Relaxed structures from a DFT study of a free-standing 1.1 nm thick (111) film of Rh (Fm-3m); 5 atomic layers

They can include metastable forms, forms that only their symmetry keeps from distorting, and reference structures, such as a clean host or a free molecule. Many lattices were held, and may come from another functional.

A film (5 Rh atoms), relaxed in PBEsol:
5
Lattice="2.6902 0 0 1.3451 2.3298 0 0 0 23.8" pbc="T T F"
Rh 1.345 0.777 7.6
Rh 0 0 9.731
Rh 2.69 1.553 11.9
Rh 1.345 0.777 14.069
Rh 0 0 16.2

A film (5 Rh atoms), relaxed in r2SCAN:
5
Lattice="2.6902 0 0 1.3451 2.3298 0 0 0 23.8" pbc="T T F"
Rh 1.345 0.777 7.544
Rh 0 0 9.704
Rh 2.69 1.553 11.9
Rh 1.345 0.777 14.096
Rh 0 0 16.256
